Relaxed crystal structures

LaY2GaO6 (Pmmm), relaxed in r2SCAN:
{"group": "Pmmm", "cell": {"a": 3.606, "b": 5.597, "c": 7.268}, "sites": [["La", "1a", 0, 0, 0], ["Y", "2t", 0.5, 0.5, 0.2437], ["Ga", "1c", 0, 0, 0.5], ["O", "2o", 0.5, 0.2717, 0], ["O", "4u", 0, 0.2429, 0.3147]]}

LaY2GaO6 (Cmc21), relaxed in r2SCAN:
{"group": "Cmc2_1", "cell": {"a": 8.914, "b": 11.489, "c": 5.496}, "sites": [["Y", "8b", 0.1924, 0.104, 0], ["La", "4a", 0, 0.3892, 0.034], ["Ga", "4a", 0, 0.1866, 0.4663], ["O", "8b", 0.332, 0.0091, 0.2627], ["O", "8b", 0.1626, 0.2565, 0.3097], ["O", "4a", 0, 0.0422, 0.3107], ["O", "4a", 0, 0.2016, 0.8001]]}

LaY2GaO6 (P21), relaxed in r2SCAN:
{"group": "P2_1", "cell": {"a": 5.551, "b": 5.782, "c": 8.11, "beta": 89.02}, "sites": [["La", "2a", 0.7339, 0.05, 0.0001], ["Y", "2a", 0.7692, 0.9388, 0.5012], ["Y", "2a", 0.2517, -0.0033, 0.7422], ["Ga", "2a", 0.745, 0.4998, 0.7408], ["O", "2a", 0.849, 0.4663, 0.9856], ["O", "2a", 0.614, 0.5614, 0.5131], ["O", "2a", 0.4588, 0.3157, 0.7986], ["O", "2a", 0.035, 0.6842, 0.6795], ["O", "2a", 0.9318, 0.2115, 0.6758], ["O", "2a", 0.5732, 0.793, 0.8039]]}

LaY2GaO6 (P21), relaxed in r2SCAN:
{"group": "P2_1", "cell": {"a": 7.135, "b": 5.453, "c": 7.573, "beta": 102.65}, "sites": [["La", "2a", 0.2912, 0, 0.0867], ["Y", "2a", 0.9104, 0.0122, 0.6772], ["Y", "2a", 0.3986, 0.0524, 0.5956], ["Ga", "2a", 0.1878, 0.4617, 0.7929], ["O", "2a", 0.3503, 0.2838, 0.3245], ["O", "2a", 0.6708, 0.2756, 0.6237], ["O", "2a", 0.4136, 0.2837, 0.8739], ["O", "2a", 0.1102, 0.2902, 0.5742], ["O", "2a", 0.0282, 0.3041, 0.9223], ["O", "2a", 0.202, 0.7957, 0.7735]]}

LaY2GaO6 (Pna21), relaxed in r2SCAN:
{"group": "Pna2_1", "cell": {"a": 11.527, "b": 9.238, "c": 5.452}, "sites": [["La", "4a", 0.0947, 0.177, 0], ["Y", "4a", 0.1259, 0.7766, 0.011], ["Y", "4a", 0.4025, -0.009, 0.0522], ["Ga", "4a", 0.199, 0.9704, 0.4569], ["O", "4a", 0.009, 0.3345, 0.2819], ["O", "4a", 0.0285, 0.6419, 0.2753], ["O", "4a", 0.265, 0.1264, 0.2934], ["O", "4a", 0.2765, 0.8264, 0.275], ["O", "4a", 0.0575, 0.9609, 0.2914], ["O", "4a", 0.2117, 0.9667, 0.7911]]}

LaY2GaO6 (Cc), relaxed in r2SCAN:
{"group": "Cc", "cell": {"a": 9.094, "b": 11.286, "c": 5.489, "beta": 90.93}, "sites": [["La", "4a", 0.19, 0.1109, 0], ["Y", "4a", 0.8009, 0.1033, -0.001], ["Y", "4a", -0.0006, 0.4004, 0.0457], ["Ga", "4a", 0.9899, 0.1956, 0.4638], ["O", "4a", 0.347, 0.0142, 0.2737], ["O", "4a", 0.6583, 0.0192, 0.2707], ["O", "4a", 0.1439, 0.2707, 0.3024], ["O", "4a", 0.8405, 0.2613, 0.2686], ["O", "4a", 0.9884, 0.0424, 0.3352], ["O", "4a", 0.9812, 0.22, 0.794]]}

LaY2GaO6 (Ibca), relaxed in r2SCAN:
{"group": "Ibca", "cell": {"a": 11.048, "b": 11.111, "c": 9.549}, "sites": [["Ga", "8b", 0.25, 0.25, 0.25], ["La", "8c", 0.9858, 0, 0.25], ["Y", "8d", 0.25, 0.9514, 0], ["Y", "8e", 0, 0.25, 0.9845], ["O", "16f", 0.3722, 0.1684, 0.3559], ["O", "16f", 0.3642, 0.356, 0.1665], ["O", "16f", 0.1112, 0.414, 0.4519]]}

LaY2GaO6 (P1), relaxed in r2SCAN:
{"group": "P1", "cell": {"a": 7.196, "b": 5.484, "c": 7.367, "alpha": 90.17, "beta": 103.47, "gamma": 90.09}, "sites": [["La", "1a", 0.296, 0, 0.085], ["Y", "1a", 0.9109, 0.0029, 0.6956], ["Y", "1a", 0.708, 0.4981, 0.9099], ["Y", "1a", 0.0874, 0.5051, 0.3102], ["Y", "1a", 0.3947, 0.0422, 0.6058], ["La", "1a", 0.6095, 0.5384, 0.4], ["Ga", "1a", 0.1879, 0.4688, 0.7969], ["Ga", "1a", 0.8145, 0.9621, 0.1873], ["O", "1a", 0.3418, 0.2686, 0.3359], ["O", "1a", 0.6727, 0.2607, 0.6515], ["O", "1a", 0.6514, 0.7724, 0.684], ["O", "1a", 0.3231, 0.7711, 0.3669], ["O", "1a", 0.4186, 0.305, 0.8812], ["O", "1a", 0.0963, 0.295, 0.5756], ["O", "1a", 0.5889, 0.7863, 0.0997], ["O", "1a", 0.8998, 0.8077, 0.4182], ["O", "1a", 0.0339, 0.3246, 0.9396], ["O", "1a", 0.963, 0.8084, 0.045], ["O", "1a", 0.207, 0.8016, 0.7702], ["O", "1a", 0.7966, 0.2955, 0.2003]]}

LaY2GaO6 (Cm), relaxed in r2SCAN:
{"group": "Cm", "cell": {"a": 11.325, "b": 9.075, "c": 5.494, "beta": 90.9}, "sites": [["La", "4b", 0.107, 0.1953, 0], ["Y", "4b", 0.8932, 0.193, 0.4995], ["Y", "2a", 0.3982, 0, 0.0474], ["Y", "2a", 0.597, 0, 0.5462], ["Ga", "2a", 0.1991, 0, 0.4708], ["Ga", "2a", 0.8066, 0, 0.9557], ["O", "4b", 0.0129, 0.343, 0.2781], ["O", "4b", 0.9784, 0.3449, 0.768], ["O", "4b", 0.2696, 0.1534, 0.299], ["O", "4b", 0.737, 0.1512, 0.7703], ["O", "2a", 0.0433, 0, 0.3484], ["O", "2a", 0.9554, 0, 0.8179], ["O", "2a", 0.2256, 0, 0.8], ["O", "2a", 0.7868, 0, 0.2878]]}

La2YGaO6 (Cmc21), relaxed in r2SCAN:
{"group": "Cmc2_1", "cell": {"a": 9.333, "b": 11.516, "c": 5.564}, "sites": [["La", "8b", 0.1947, 0.1078, 0], ["Y", "4a", 0, 0.4027, 0.0465], ["Ga", "4a", 0, 0.1998, 0.4623], ["O", "8b", 0.3486, 0.0176, 0.2741], ["O", "8b", 0.1472, 0.2686, 0.2821], ["O", "4a", 0, 0.0475, 0.3479], ["O", "4a", 0, 0.2255, 0.7881]]}

La2YGaO6 (P21/c), relaxed in r2SCAN:
{"group": "P2_1/c", "cell": {"a": 5.695, "b": 5.825, "c": 9.899, "beta": 124.41}, "sites": [["La", "4e", 0.2642, 0.0453, 0.7508], ["Y", "2a", 0, 0, 0], ["Ga", "2d", 0.5, 0, 0.5], ["O", "4e", 0.1622, 0.0339, 0.2641], ["O", "4e", 0.2722, 0.692, 0.053], ["O", "4e", 0.3673, 0.216, 0.056]]}
